Relaxed structures from a DFT study of one Cu atom on free-standing monolayer 1H-MoSe2 with a vacancy of one Mo and three of its Se neighbours (cut from the upper face)

They can include metastable forms and reference structures, such as a clean host or a free molecule. Learned potentials proposed many of the starting structures, and made any amorphous part.

A slab (CuMo26Se51, net moment 1 μB), relaxed in r2SCAN+rVV10:
78
Lattice="14.8664 8.5831 0 -14.8664 8.5831 0 0 0 17" pbc="T T F"
Se 13.158 7.633 6.731
Se 9.853 7.624 6.803
Se -3.312 13.288 6.797
Se 0 13.312 6.793
Se 3.289 13.335 6.846
Se -3.244 1.934 6.876
Se 3.29 1.933 6.897
Se -1.598 4.688 6.932
Se 4.956 4.747 6.925
Se -4.938 4.751 6.916
Se -6.584 7.61 6.921
Se -3.273 7.589 6.937
Se 3.292 7.588 6.939
Se 6.588 7.613 6.907
Se -9.895 7.661 6.88
Se -1.622 10.449 6.915
Se -8.246 10.467 6.922
Se -4.937 10.451 6.907
Se 1.65 10.455 6.929
Se 4.947 10.464 6.912
Se 8.262 10.483 6.894
Se -6.621 13.319 6.882
Se 6.606 13.345 6.91
Se 1.631 4.67 6.954
Se 0.016 7.562 6.962
Se -13.427 7.874 7.272
Mo 11.553 8.507 8.386
Cu 14.322 8.58 8.446
Mo -1.671 14.312 8.362
Mo 1.633 14.312 8.418
Mo -11.487 8.618 8.531
Mo 8.269 8.562 8.538
Mo -3.281 11.441 8.539
Mo 9.926 11.41 8.548
Mo -4.928 14.301 8.484
Mo 4.918 14.323 8.536
Mo -1.624 2.811 8.609
Mo 1.685 2.769 8.619
Mo 0.01 5.631 8.616
Mo -6.595 5.703 8.572
Mo -3.274 5.67 8.585
Mo 3.3 5.674 8.592
Mo 6.619 5.707 8.562
Mo -8.24 8.557 8.582
Mo -4.933 8.557 8.583
Mo -1.633 8.555 8.595
Mo 1.658 8.554 8.602
Mo 4.953 8.561 8.581
Mo -9.894 11.424 8.581
Mo -6.583 11.425 8.559
Mo 3.301 11.449 8.561
Mo 6.603 11.424 8.557
Mo 0.004 11.468 8.551
Se -0.005 1.54 10.043
Se 10.004 7.597 10.145
Se -3.234 13.435 10.128
Se -0.028 13.55 10.122
Se -4.945 4.716 10.224
Se 4.983 4.746 10.235
Se -9.929 7.603 10.227
Se -6.588 7.604 10.239
Se -3.286 7.592 10.244
Se 6.637 7.616 10.221
Se 11.589 10.334 10.176
Se -8.226 10.477 10.23
Se -4.918 10.495 10.218
Se -1.634 10.511 10.219
Se 1.645 10.513 10.224
Se 4.947 10.49 10.223
Se 8.27 10.465 10.205
Se 6.576 13.345 10.197
Se -6.552 13.355 10.186
Se 3.225 13.421 10.164
Se -1.658 4.666 10.269
Se 1.677 4.654 10.261
Se 0.01 7.58 10.256
Se 3.313 7.596 10.251
Se -11.539 10.413 10.26

A slab (CuMo26Se51, net moment 1 μB), relaxed in r2SCAN+rVV10:
78
Lattice="14.8664 8.5831 0 -14.8664 8.5831 0 0 0 17" pbc="T T F"
Se -13.172 7.667 6.743
Se -9.861 7.644 6.786
Se 9.894 7.656 6.837
Se -3.336 13.325 6.782
Se -0.011 13.335 6.752
Se 3.334 13.3 6.758
Se -3.249 1.942 6.881
Se 3.215 1.946 6.872
Se -1.609 4.7 6.916
Se 1.59 4.694 6.923
Se -4.94 4.753 6.892
Se 4.926 4.756 6.897
Se 8.238 4.762 6.877
Se -6.591 7.622 6.882
Se -3.289 7.603 6.908
Se -0.008 7.584 6.935
Se 3.275 7.598 6.909
Se 6.587 7.617 6.89
Se -8.28 10.489 6.877
Se -4.96 10.47 6.88
Se -1.654 10.471 6.883
Se 1.625 10.466 6.882
Se 4.945 10.459 6.873
Se 8.264 10.477 6.883
Se 6.63 13.331 6.855
Se 13.366 7.803 7.076
Cu -14.506 8.747 8.264
Mo 1.706 14.307 8.324
Mo -11.534 8.515 8.396
Mo -1.7 14.298 8.362
Mo -6.606 5.712 8.534
Mo 6.589 5.712 8.545
Mo 9.932 5.737 8.497
Mo -8.272 8.569 8.522
Mo 8.255 8.565 8.543
Mo 11.518 8.577 8.474
Mo -9.935 11.421 8.538
Mo -6.613 11.431 8.53
Mo 6.596 11.429 8.522
Mo 9.91 11.429 8.547
Mo -3.304 11.461 8.518
Mo -0.013 11.489 8.505
Mo 3.29 11.46 8.506
Mo 4.934 14.311 8.461
Mo -1.655 2.824 8.601
Mo 1.605 2.831 8.622
Mo -3.289 5.689 8.562
Mo -0.009 5.663 8.595
Mo 3.273 5.686 8.566
Mo -4.953 8.572 8.55
Mo -1.655 8.581 8.567
Mo 1.641 8.576 8.567
Mo 4.937 8.569 8.551
Se -0.016 1.574 10.023
Se -9.982 7.592 10.142
Se -3.248 13.426 10.139
Se 3.251 13.434 10.108
Se 0.029 13.586 10.065
Se -4.968 4.748 10.203
Se -1.674 4.694 10.249
Se 4.945 4.732 10.206
Se -6.626 7.62 10.193
Se -3.307 7.615 10.216
Se -0.008 7.616 10.229
Se 3.292 7.615 10.218
Se 6.6 7.618 10.205
Se 9.948 7.602 10.184
Se -11.589 10.344 10.168
Se 11.556 10.394 10.211
Se -8.271 10.474 10.187
Se -4.947 10.501 10.188
Se -1.646 10.539 10.188
Se 1.629 10.54 10.178
Se 4.926 10.506 10.182
Se 8.242 10.482 10.192
Se -6.585 13.353 10.169
Se 6.567 13.356 10.154
Se 1.656 4.703 10.257

A slab (CuMo26Se51, net moment 1 μB), relaxed in r2SCAN+rVV10:
78
Lattice="14.8664 8.5831 0 -14.8664 8.5831 0 0 0 17" pbc="T T F"
Cu -0.213 15.429 6.431
Se -12.981 7.633 6.798
Se 0.004 13.202 6.86
Se 3.403 13.251 6.932
Se -9.8 7.663 7.019
Se -3.346 13.328 7.041
Se 3.238 1.976 7.086
Se -8.204 4.751 7.099
Se 4.942 4.785 7.144
Se 8.255 4.786 7.148
Se -6.574 7.636 7.145
Se 9.911 7.696 7.145
Se -1.678 10.442 7.146
Se 1.638 10.437 7.114
Se -8.26 10.515 7.124
Se -4.967 10.472 7.139
Se 4.973 10.453 7.117
Se -3.289 1.956 7.176
Se -1.642 4.696 7.229
Se -4.943 4.772 7.183
Se 1.606 4.759 7.156
Se -3.297 7.606 7.182
Se -0.021 7.58 7.195
Se 3.287 7.618 7.157
Se 6.599 7.632 7.157
Se 8.27 10.486 7.178
Se 13.537 8.02 7.982
Mo 1.744 14.277 8.428
Mo -11.516 8.526 8.576
Mo -1.673 14.287 8.581
Mo -9.915 5.731 8.668
Mo 3.304 11.45 8.722
Mo -0.005 11.468 8.732
Mo 1.65 2.889 8.829
Mo 4.939 2.86 8.769
Mo -6.615 5.735 8.805
Mo 3.286 5.715 8.811
Mo 6.594 5.727 8.808
Mo 9.941 5.762 8.771
Mo -8.254 8.59 8.771
Mo -4.952 8.587 8.824
Mo -1.66 8.575 8.836
Mo 1.641 8.575 8.815
Mo 4.94 8.581 8.81
Mo 8.234 8.574 8.838
Mo -6.607 11.445 8.792
Mo 6.591 11.447 8.787
Mo -3.319 11.455 8.778
Mo -1.706 2.818 8.913
Mo -4.969 2.879 8.853
Mo -3.306 5.72 8.854
Mo -0.003 5.672 8.862
Mo 11.42 8.685 8.865
Se 0.058 1.436 9.884
Se 0.068 13.58 10.21
Se -9.995 7.603 10.349
Se 3.227 13.461 10.277
Se -11.587 10.334 10.374
Se -8.279 10.494 10.436
Se -1.635 10.549 10.433
Se 1.637 10.547 10.409
Se 4.913 10.525 10.435
Se -6.58 13.364 10.433
Se -3.212 13.434 10.372
Se 6.542 13.381 10.407
Se -1.669 4.714 10.528
Se 1.679 4.709 10.507
Se 4.944 4.74 10.454
Se -4.994 4.794 10.495
Se -6.637 7.645 10.463
Se -3.31 7.641 10.504
Se 0.001 7.623 10.492
Se 3.291 7.63 10.474
Se 6.573 7.624 10.481
Se 9.886 7.602 10.51
Se -4.951 10.517 10.461
Se 8.211 10.504 10.479
Se 11.515 10.489 10.569

A slab (CuMo26Se51, net moment 1 μB), relaxed in r2SCAN+rVV10:
78
Lattice="14.8664 8.5831 0 -14.8664 8.5831 0 0 0 17" pbc="T T F"
Se -13.151 7.657 6.729
Se -9.849 7.649 6.804
Se 0.005 13.338 6.795
Se 3.317 13.314 6.798
Se -3.284 13.361 6.847
Se -3.287 1.96 6.897
Se 3.249 1.96 6.876
Se 1.602 4.714 6.934
Se -8.241 4.762 6.883
Se -4.952 4.773 6.926
Se 4.942 4.777 6.917
Se 8.264 4.788 6.911
Se -6.584 7.639 6.908
Se -3.288 7.615 6.941
Se 3.277 7.615 6.938
Se 6.587 7.636 6.923
Se 9.898 7.687 6.881
Se -8.258 10.509 6.896
Se -4.943 10.491 6.913
Se -1.645 10.481 6.931
Se 1.626 10.475 6.917
Se 4.941 10.477 6.909
Se 8.25 10.493 6.924
Se -1.628 4.696 6.955
Se -0.012 7.588 6.964
Se 13.431 7.901 7.277
Mo -11.549 8.533 8.386
Cu -14.316 8.604 8.446
Mo -1.629 14.338 8.419
Mo 1.677 14.338 8.363
Mo -9.934 5.743 8.485
Mo 9.953 5.766 8.537
Mo -8.265 8.588 8.54
Mo 11.491 8.646 8.532
Mo -9.921 11.436 8.549
Mo 3.285 11.467 8.541
Mo -1.681 2.794 8.62
Mo 1.629 2.837 8.611
Mo -4.968 2.867 8.582
Mo -6.615 5.733 8.564
Mo -3.296 5.7 8.593
Mo -0.006 5.657 8.617
Mo 3.278 5.696 8.586
Mo 6.599 5.729 8.574
Mo -4.949 8.587 8.583
Mo -1.654 8.58 8.604
Mo 1.637 8.58 8.597
Mo 4.936 8.583 8.584
Mo 8.244 8.583 8.583
Mo -6.599 11.45 8.558
Mo -3.297 11.475 8.562
Mo 0.001 11.494 8.552
Mo 6.587 11.451 8.56
Se 0.009 1.564 10.042
Se -10 7.622 10.146
Se 3.239 13.461 10.13
Se 0.033 13.576 10.122
Se 4.949 4.741 10.226
Se -8.31 4.797 10.187
Se -4.98 4.772 10.236
Se 8.295 4.789 10.198
Se -6.633 7.642 10.222
Se 3.29 7.618 10.245
Se 6.592 7.629 10.241
Se 9.933 7.63 10.228
Se -11.584 10.359 10.177
Se -8.266 10.491 10.207
Se -4.943 10.517 10.225
Se -1.641 10.54 10.225
Se 1.638 10.536 10.22
Se 4.922 10.521 10.22
Se 8.23 10.503 10.231
Se -3.22 13.447 10.165
Se -1.673 4.679 10.262
Se 1.662 4.692 10.271
Se -3.309 7.622 10.252
Se -0.007 7.606 10.257
Se 11.543 10.44 10.261

A slab (CuMo26Se51, net moment 1 μB), relaxed in r2SCAN+rVV10:
78
Lattice="14.8664 8.5831 0 -14.8664 8.5831 0 0 0 17" pbc="T T F"
Se 0.007 2.076 6.665
Se 11.517 10.514 6.829
Se -1.688 4.855 6.856
Se 1.685 4.85 6.867
Se -9.849 7.61 6.913
Se 9.845 7.615 6.886
Se -11.538 10.499 6.862
Se -3.334 13.291 6.897
Se 0.002 13.301 6.882
Se 3.332 13.3 6.924
Se -1.647 16.204 6.908
Se -4.965 4.765 6.986
Se 4.96 4.756 6.988
Se -6.59 7.619 7.017
Se 3.313 7.644 7.01
Se 6.591 7.62 7.011
Se -3.313 7.652 7.003
Se 0.002 7.675 6.981
Se -8.261 10.479 7.005
Se -4.967 10.476 7.014
Se -1.645 10.491 7.001
Se 1.656 10.49 7.011
Se 4.969 10.472 7.02
Se 8.258 10.486 6.998
Se -6.63 13.329 6.996
Se 6.622 13.332 7.014
Se -13.375 7.722 7.226
Cu -0.325 0.429 8.288
Mo -1.618 2.893 8.387
Mo 1.585 2.899 8.39
Mo 11.548 8.554 8.434
Mo -11.496 8.554 8.49
Mo 1.68 14.249 8.5
Mo -1.69 14.288 8.457
Mo -4.908 2.837 8.61
Mo 4.912 2.838 8.622
Mo -3.294 5.712 8.621
Mo -0.003 5.704 8.563
Mo 3.289 5.703 8.629
Mo 8.28 8.565 8.638
Mo -3.304 11.459 8.647
Mo -0.001 11.474 8.643
Mo -4.926 14.314 8.594
Mo 4.926 14.313 8.625
Mo -6.594 5.71 8.667
Mo 6.598 5.71 8.66
Mo -8.268 8.561 8.657
Mo -4.952 8.58 8.681
Mo -1.653 8.588 8.659
Mo 1.653 8.584 8.663
Mo 4.958 8.573 8.683
Mo -6.615 11.433 8.666
Mo 6.619 11.427 8.672
Mo 3.314 11.45 8.663
Se -3.074 1.791 10.152
Se 3.078 1.822 10.166
Se -1.597 4.648 10.193
Se 1.582 4.651 10.204
Se 10.035 7.639 10.228
Se -3.25 13.433 10.245
Se -0.022 13.553 10.215
Se -4.912 4.724 10.296
Se 4.921 4.729 10.297
Se -9.99 7.632 10.279
Se -6.615 7.619 10.329
Se -3.287 7.598 10.316
Se -0.003 7.579 10.284
Se 3.289 7.592 10.319
Se 6.636 7.618 10.321
Se -8.31 10.48 10.303
Se -4.947 10.505 10.326
Se -1.643 10.516 10.307
Se 1.64 10.513 10.311
Se 4.958 10.49 10.335
Se 8.324 10.473 10.299
Se -6.575 13.368 10.29
Se 3.255 13.408 10.278
Se 6.588 13.357 10.303

A slab (Mo26Se51), relaxed in r2SCAN+rVV10:
77
Lattice="14.8664 8.5831 0 -14.8664 8.5831 0 0 0 17" pbc="T T F"
Se -9.883 7.654 6.846
Se 9.893 7.653 6.846
Se -3.314 13.297 6.803
Se 0.005 13.301 6.769
Se 3.323 13.298 6.803
Se -3.281 1.926 6.857
Se 3.291 1.926 6.858
Se -1.627 4.707 6.911
Se 1.637 4.706 6.911
Se -4.952 4.757 6.904
Se 4.962 4.757 6.905
Se -6.588 7.616 6.9
Se -3.286 7.604 6.913
Se 0.005 7.569 6.936
Se 3.296 7.603 6.914
Se 6.598 7.615 6.901
Se -8.248 10.479 6.902
Se -4.948 10.456 6.892
Se -1.633 10.452 6.906
Se 1.643 10.452 6.906
Se 4.957 10.456 6.892
Se 8.257 10.479 6.901
Se -6.601 13.34 6.89
Se 6.611 13.34 6.89
Se -13.375 7.787 7.256
Se 13.384 7.785 7.254
Mo -1.663 14.26 8.373
Mo 1.673 14.26 8.373
Mo -11.484 8.598 8.489
Mo 11.494 8.598 8.487
Mo -6.587 11.428 8.548
Mo -3.298 11.431 8.537
Mo 3.308 11.431 8.537
Mo 6.597 11.428 8.547
Mo 0.005 11.467 8.536
Mo -4.913 14.315 8.51
Mo 4.922 14.315 8.509
Mo -1.685 2.808 8.564
Mo 1.696 2.808 8.566
Mo 0.005 5.637 8.582
Mo -6.607 5.712 8.556
Mo -3.292 5.694 8.563
Mo 3.302 5.694 8.563
Mo 6.617 5.712 8.556
Mo -8.244 8.562 8.557
Mo -4.941 8.563 8.567
Mo -1.642 8.555 8.577
Mo 1.653 8.555 8.577
Mo 4.951 8.563 8.567
Mo 8.254 8.562 8.557
Mo -9.906 11.427 8.554
Mo 9.916 11.427 8.553
Se 0.005 1.354 9.478
Se -3.234 13.397 10.14
Se 3.244 13.397 10.14
Se 0.005 13.547 10.119
Se -4.959 4.747 10.212
Se -1.664 4.664 10.228
Se 1.674 4.664 10.228
Se 4.97 4.747 10.212
Se -9.936 7.603 10.195
Se -6.602 7.613 10.222
Se -3.294 7.601 10.231
Se 0.005 7.577 10.23
Se 3.304 7.602 10.231
Se 6.612 7.613 10.222
Se 9.947 7.604 10.194
Se -11.565 10.41 10.223
Se 11.576 10.409 10.221
Se -8.244 10.48 10.207
Se -4.934 10.487 10.212
Se -1.635 10.504 10.202
Se 1.645 10.504 10.202
Se 4.944 10.487 10.212
Se 8.254 10.481 10.207
Se -6.559 13.353 10.185
Se 6.57 13.353 10.184
